Relaxed crystal structures

ZrAs2Se5 (P-6m2), relaxed in r2SCAN+rVV10:
{"group": "P-6m2", "cell": {"a": 3.72, "c": 16.039}, "sites": [["Zr", "1a", 0, 0, 0], ["As", "2h", "1/3", "2/3", 0.3862], ["Se", "1b", 0, 0, 0.5], ["Se", "2h", "1/3", "2/3", 0.1041], ["Se", "2i", "2/3", "1/3", 0.2946]]}

ZrAs2Se5 (P-3m1), relaxed in r2SCAN+rVV10:
{"group": "P-3m1", "cell": {"a": 3.773, "c": 15.706}, "sites": [["Zr", "1a", 0, 0, 0], ["Se", "2d", "1/3", "2/3", 0.1004], ["Se", "2d", "2/3", "1/3", 0.2959], ["As", "2d", "1/3", "2/3", 0.3883], ["Se", "1b", 0, 0, 0.5]]}

ZrAs2Se5 (P21/m), relaxed in r2SCAN+rVV10:
{"group": "P2_1/m", "cell": {"a": 11.569, "b": 3.738, "c": 10.008, "beta": 109.41}, "sites": [["Zr", "2e", 0.1511, 0.25, 0.0377], ["As", "2e", 0.4443, 0.75, 0.169], ["As", "2e", 0.753, 0.25, 0.3159], ["Se", "2e", 0.0355, 0.75, 0.8511], ["Se", "2e", 0.343, 0.25, 0.9588], ["Se", "2e", 0.2615, 0.75, 0.2409], ["Se", "2e", 0.5534, 0.25, 0.3565], ["Se", "2e", 0.8475, 0.75, 0.4759]]}

ZrAs2Se5 (P-1), relaxed in r2SCAN+rVV10:
{"group": "P-1", "cell": {"a": 12.574, "b": 17.692, "c": 3.976, "alpha": 90.09, "beta": 90.11, "gamma": 70.65}, "sites": [["Zr", "1a", 0, 0, 0], ["Zr", "1d", 0.5, 0, 0], ["Zr", "2i", 0.25, -0.0012, 0.5025], ["Se", "2i", 0.037, 0.0922, 0.5013], ["Se", "2i", 0.2854, 0.0944, 0.0011], ["Se", "2i", 0.5351, 0.0936, 0.5004], ["Se", "2i", 0.7853, 0.0945, 0.0004], ["As", "2i", 0.3477, 0.3121, 0.4104], ["As", "2i", 0.5358, 0.3923, 0.9044], ["As", "2i", 0.8098, 0.3906, 0.9063], ["As", "2i", 0.0698, 0.3067, 0.4084], ["Se", "2i", 0.5129, 0.2668, 0.039], ["Se", "2i", 0.368, 0.4399, 0.5374], ["Se", "2i", 0.1786, 0.3732, 0.0596], ["Se", "2i", 0.9308, 0.4343, 0.5291], ["Se", "2i", 0.9474, 0.2627, 0.0309], ["Se", "2i", 0.7024, 0.3231, 0.559]]}

ZrAs2Se5 (C2/m), relaxed in r2SCAN+rVV10:
{"group": "C2/m", "cell": {"a": 12.742, "b": 3.79, "c": 9.446, "beta": 118.09}, "sites": [["Zr", "2a", 0, 0, 0], ["Se", "4i", 0.3995, 0, 0.1037], ["Se", "4i", 0.1876, 0, 0.29], ["As", "4i", 0.5776, 0, 0.3699], ["Se", "2c", 0, 0, 0.5]]}

ZrAs2Se5 (C2), relaxed in r2SCAN+rVV10:
{"group": "C2", "cell": {"a": 12.641, "b": 3.922, "c": 9.375, "beta": 117}, "sites": [["Zr", "2a", 0, 0, 0], ["Se", "4c", 0.4019, 0.0292, 0.1068], ["Se", "4c", 0.1883, 0.0033, 0.2847], ["As", "4c", 0.5788, 0.1062, 0.3692], ["Se", "2b", 0, 0.0108, 0.5]]}

ZrAs2Se5 (C2/m), relaxed in r2SCAN+rVV10:
{"group": "C2/m", "cell": {"a": 32.439, "b": 3.76, "c": 6.598, "beta": 101.38}, "sites": [["Zr", "2a", 0, 0, 0], ["Zr", "2d", 0, 0.5, 0.5], ["As", "4i", 0.1844, 0, 0.8512], ["As", "4i", 0.2993, 0, 0.6123], ["Se", "4i", 0.0494, 0, 0.7156], ["Se", "4i", 0.149, 0, 0.4879], ["Se", "4i", 0.2516, 0, 0.2595], ["Se", "4i", 0.3563, 0, 0.0255], ["Se", "4i", 0.4505, 0, 0.7843]]}

ZrAs2Se5 (P-1), relaxed in r2SCAN+rVV10:
{"group": "P-1", "cell": {"a": 6.562, "b": 6.603, "c": 22.431, "alpha": 82.9, "beta": 76.68, "gamma": 69.48}, "sites": [["Zr", "2i", 0.6998, 0.989, 0.0678], ["Zr", "2i", 0.201, 0.4884, 0.068], ["Se", "2i", 0.9829, 0.2468, 0.0234], ["Se", "2i", 0.4833, 0.7456, 0.0234], ["Se", "2i", 0.0082, 0.836, 0.1411], ["Se", "2i", 0.507, 0.3328, 0.1433], ["Se", "2i", 0.787, 0.6203, 0.1438], ["Se", "2i", 0.2858, 0.1202, 0.1427], ["Se", "2i", 0.8078, 0.1508, 0.2973], ["Se", "2i", 0.2896, 0.6916, 0.2784], ["Se", "2i", 0.7322, 0.0502, 0.4569], ["Se", "2i", 0.2017, 0.5849, 0.4363], ["As", "2i", -0.0277, 0.1798, 0.3783], ["As", "2i", 0.3246, 0.8365, 0.3656], ["As", "2i", 0.8978, 0.7682, 0.3033], ["As", "2i", 0.8293, 0.6971, 0.4205]]}

ZrAs2Se5 (P-1), relaxed in r2SCAN+rVV10:
{"group": "P-1", "cell": {"a": 6.577, "b": 6.61, "c": 42.966, "alpha": 87.54, "beta": 85.11, "gamma": 69.38}, "sites": [["Zr", "2i", 0.6159, 0.9287, 0.1446], ["Zr", "2i", 0.1175, 0.4283, 0.1446], ["Zr", "2i", 0.153, 0.9352, 0.0757], ["Zr", "2i", 0.6533, 0.4353, 0.0756], ["Se", "2i", 0.8784, 0.1813, 0.1221], ["Se", "2i", 0.3792, 0.6805, 0.1221], ["Se", "2i", 0.8908, 0.6827, 0.0982], ["Se", "2i", 0.3912, 0.1831, 0.0982], ["Se", "2i", 0.9578, 0.7843, 0.182], ["Se", "2i", 0.4574, 0.2816, 0.1831], ["Se", "2i", 0.8116, 0.0795, 0.0381], ["Se", "2i", 0.3112, 0.5799, 0.0381], ["Se", "2i", 0.7392, 0.5687, 0.1833], ["Se", "2i", 0.2369, 0.069, 0.1827], ["Se", "2i", 0.031, 0.294, 0.0369], ["Se", "2i", 0.5306, 0.7944, 0.0369], ["Se", "2i", 0.8325, 0.1167, 0.2615], ["Se", "2i", 0.3055, 0.6562, 0.2515], ["Se", "2i", 0.8361, 0.0364, 0.3428], ["Se", "2i", 0.2966, 0.5686, 0.3318], ["As", "2i", 0.0371, 0.1562, 0.3023], ["As", "2i", 0.3833, 0.8123, 0.2955], ["As", "2i", 0.9264, 0.7349, 0.2648], ["As", "2i", 0.9166, 0.6785, 0.3246], ["Se", "2i", 0.4436, 0.849, 0.4625], ["Se", "2i", 0.9692, 0.2952, 0.4797], ["Se", "2i", 0.3996, 0.9572, 0.3827], ["Se", "2i", 0.942, 0.4181, 0.3999], ["As", "2i", 0.2171, 0.8221, 0.4239], ["As", "2i", 0.8721, 0.1595, 0.4352], ["As", "2i", 0.3407, 0.2323, 0.4628], ["As", "2i", 0.3261, 0.3075, 0.4035]]}

ZrAs2Se5 (P-1), relaxed in r2SCAN+rVV10:
{"group": "P-1", "cell": {"a": 6.588, "b": 6.645, "c": 20.903, "alpha": 92.23, "beta": 98.27, "gamma": 69.72}, "sites": [["Zr", "2i", 0.7831, 0.9975, 0.0714], ["Zr", "2i", 0.2833, 0.4965, 0.0711], ["Se", "2i", 0.012, 0.2491, 0.0244], ["Se", "2i", 0.5119, 0.7498, 0.0246], ["Se", "2i", 0.183, 0.853, 0.1475], ["Se", "2i", 0.6809, 0.3552, 0.147], ["Se", "2i", 0.9656, 0.64, 0.1527], ["Se", "2i", 0.4657, 0.1408, 0.1522], ["As", "2i", 0.1908, 0.4566, 0.341], ["As", "2i", 0.2933, 0.0554, 0.3139], ["Se", "2i", 0.8038, 0.5602, 0.3352], ["Se", "2i", 0.9425, 1.0189, 0.2976], ["Se", "2i", 0.2558, 0.4372, 0.456], ["Se", "2i", 0.3919, 0.898, 0.4188], ["As", "2i", 0.1182, 0.1569, 0.4722], ["As", "2i", 0.7863, 0.2461, 0.3812]]}

ZrAs2Se5 (P-1), relaxed in r2SCAN+rVV10:
{"group": "P-1", "cell": {"a": 6.601, "b": 6.634, "c": 40.847, "alpha": 87.26, "beta": 90.74, "gamma": 69.74}, "sites": [["Zr", "2i", 0.7237, 0.8874, 0.1515], ["Zr", "2i", 0.2241, 0.3865, 0.1513], ["Zr", "2i", 0.2093, 0.9137, 0.0791], ["Zr", "2i", 0.7093, 0.4138, 0.0791], ["Se", "2i", 0.9695, 0.1461, 0.1277], ["Se", "2i", 0.4697, 0.6462, 0.1277], ["Se", "2i", 0.9636, 0.6548, 0.1029], ["Se", "2i", 0.4639, 0.1543, 0.1028], ["Se", "2i", 0.095, 0.7327, 0.19], ["Se", "2i", 0.593, 0.2349, 0.1898], ["Se", "2i", 0.8399, 0.069, 0.04], ["Se", "2i", 0.3399, 0.5689, 0.04], ["Se", "2i", 0.8777, 0.5171, 0.1927], ["Se", "2i", 0.3778, 0.0179, 0.1924], ["Se", "2i", 0.058, 0.2835, 0.0386], ["Se", "2i", 0.558, 0.7834, 0.0386], ["As", "2i", 1.0345, 0.3055, 0.2891], ["As", "2i", 0.1453, 0.9097, 0.2744], ["Se", "2i", 0.6506, 0.4105, 0.286], ["Se", "2i", 0.801, 0.8757, 0.266], ["Se", "2i", 0.057, 0.2642, 0.3475], ["Se", "2i", 0.2065, 0.7332, 0.3274], ["As", "2i", 0.9129, -0.0189, 0.3549], ["As", "2i", 0.6152, 0.0879, 0.3087], ["As", "2i", 0.5221, 0.3194, 0.4465], ["As", "2i", 0.4116, 0.7121, 0.4636], ["Se", "2i", 0.9065, 0.209, 0.4506], ["Se", "2i", 0.7561, 0.7346, 0.4757], ["Se", "2i", 0.5044, 0.3778, 0.3885], ["Se", "2i", 0.3623, 0.9004, 0.4115], ["As", "2i", 0.6584, 0.656, 0.3842], ["As", "2i", 0.9474, 0.5365, 0.4317]]}

AsSe (C2/m), relaxed in r2SCAN+rVV10:
{"group": "C2/m", "cell": {"a": 13.203, "b": 3.531, "c": 4.663, "beta": 79.57}, "sites": [["As", "4i", 0.0825, 0, 0.0891], ["Se", "4i", 0.6519, 0, 0.7531]]}

ZrAs2Se5 (Pnma), relaxed in r2SCAN+rVV10:
{"group": "Pnma", "cell": {"a": 16.257, "b": 3.668, "c": 12.908}, "sites": [["Zr", "4c", 0.1117, 0.25, 0.0675], ["As", "4c", 0.0651, 0.25, 0.7238], ["As", "4c", 0.1838, 0.25, 0.4606], ["Se", "4c", 0.2291, 0.25, 0.8927], ["Se", "4c", 0.2637, 0.25, 0.6186], ["Se", "4c", 0.4201, 0.25, 0.7265], ["Se", "4c", 0.4372, 0.25, 0.4242], ["Se", "4c", 0.4482, 0.25, 0.0952]]}
